Relaxed crystal structures

Sb2TeS2 (R3m), relaxed in vdW-DF3-opt2:
{"group": "R3m", "cell": {"a": 4.042, "c": 28.255}, "sites": [["Sb", "3a", 0, 0, 0], ["Sb", "3a", 0, 0, 0.2097], ["Te", "3a", 0, 0, 0.3976], ["S", "3a", 0, 0, 0.6033], ["S", "3a", 0, 0, 0.8271]]}

Rb2YSbS4 (R-3m), relaxed in vdW-DF3-opt2:
{"group": "R-3m", "cell": {"a": 4.045, "c": 45.66}, "sites": [["Sb", "3a", 0, 0, 0], ["Y", "3b", 0, 0, 0.5], ["Rb", "6c", 0, 0, 0.2495], ["S", "6c", 0, 0, 0.1344], ["S", "6c", 0, 0, 0.367]]}

Rb2YSbSe2S2 (R-3m), relaxed in vdW-DF3-opt2:
{"group": "R-3m", "cell": {"a": 4.114, "c": 46.765}, "sites": [["Sb", "3a", 0, 0, 0], ["Y", "3b", 0, 0, 0.5], ["Rb", "6c", 0, 0, 0.2467], ["S", "6c", 0, 0, 0.1358], ["Se", "6c", 0, 0, 0.3687]]}

Rb2ScSbSe4 (R-3m), relaxed in vdW-DF3-opt2:
{"group": "R-3m", "cell": {"a": 4.093, "c": 47.421}, "sites": [["Sb", "3a", 0, 0, 0], ["Sc", "3b", 0, 0, 0.5], ["Rb", "6c", 0, 0, 0.2477], ["Se", "6c", 0, 0, 0.1364], ["Se", "6c", 0, 0, 0.3684]]}

MgAl2Sb2Se4 (P-3m1), relaxed in vdW-DF3-opt2:
{"group": "P-3m1", "cell": {"a": 3.948, "c": 17.847}, "sites": [["Mg", "1a", 0, 0, 0], ["Se", "2d", "1/3", "2/3", 0.0789], ["Al", "2d", "1/3", "2/3", 0.2082], ["Se", "2d", "2/3", "1/3", 0.2673], ["Sb", "2d", "1/3", "2/3", 0.4525]]}

MgAl2SbAsSe4 (P3m1), relaxed in vdW-DF3-opt2:
{"group": "P3m1", "cell": {"a": 3.886, "c": 17.6}, "sites": [["Mg", "1a", 0, 0, 0], ["Se", "1b", "1/3", "2/3", 0.0817], ["Al", "1b", "1/3", "2/3", 0.2124], ["Se", "1c", "2/3", "1/3", 0.2741], ["Sb", "1b", "1/3", "2/3", 0.4643], ["As", "1c", "2/3", "1/3", 0.5494], ["Se", "1b", "1/3", "2/3", 0.7269], ["Al", "1c", "2/3", "1/3", 0.7881], ["Se", "1c", "2/3", "1/3", 0.9192]]}

MgAl2SbAsSe4 (R3m), relaxed in vdW-DF3-opt2:
{"group": "R3m", "cell": {"a": 3.895, "c": 52.412}, "sites": [["Mg", "3a", 0, 0, 0], ["Se", "3a", 0, 0, 0.694], ["Al", "3a", 0, 0, 0.7379], ["Se", "3a", 0, 0, 0.4252], ["Sb", "3a", 0, 0, 0.822], ["As", "3a", 0, 0, 0.1837], ["Se", "3a", 0, 0, 0.5751], ["Al", "3a", 0, 0, 0.2622], ["Se", "3a", 0, 0, 0.3062]]}

MgAl2SbAsSe4 (P3m1), relaxed in r2SCAN+rVV10:
{"group": "P3m1", "cell": {"a": 3.865, "c": 17.758}, "sites": [["Mg", "1a", 0, 0, 0], ["Se", "1b", "1/3", "2/3", 0.0812], ["Al", "1b", "1/3", "2/3", 0.2096], ["Se", "1c", "2/3", "1/3", 0.2693], ["Sb", "1b", "1/3", "2/3", 0.4658], ["As", "1c", "2/3", "1/3", 0.5492], ["Se", "1b", "1/3", "2/3", 0.7315], ["Al", "1c", "2/3", "1/3", 0.7908], ["Se", "1c", "2/3", "1/3", 0.9196]]}

MgAl2SbAsSe4 (R-3m), relaxed in vdW-DF3-opt2:
{"group": "R-3m", "cell": {"a": 3.912, "c": 102.609}, "sites": [["Se", "6c", 0, 0, 0.3488], ["Al", "6c", 0, 0, 0.0259], ["Se", "6c", 0, 0, 0.0484], ["Mg", "6c", 0, 0, 0.7289], ["Se", "6c", 0, 0, 0.4094], ["Al", "6c", 0, 0, 0.4319], ["Se", "6c", 0, 0, 0.109], ["As", "6c", 0, 0, 0.4723], ["Sb", "6c", 0, 0, 0.1533]]}

MgAl2SbAsSe4 (P3m1), relaxed in vdW-DF3-opt2:
{"group": "P3m1", "cell": {"a": 3.904, "c": 17.071}, "sites": [["Al", "1a", 0, 0, 0], ["Se", "1b", "1/3", "2/3", 0.0728], ["Mg", "1b", "1/3", "2/3", 0.2336], ["Se", "1c", "2/3", "1/3", 0.2906], ["Sb", "1b", "1/3", "2/3", 0.4603], ["As", "1c", "2/3", "1/3", 0.5481], ["Se", "1b", "1/3", "2/3", 0.7171], ["Al", "1c", "2/3", "1/3", 0.7753], ["Se", "1c", "2/3", "1/3", 0.9156]]}
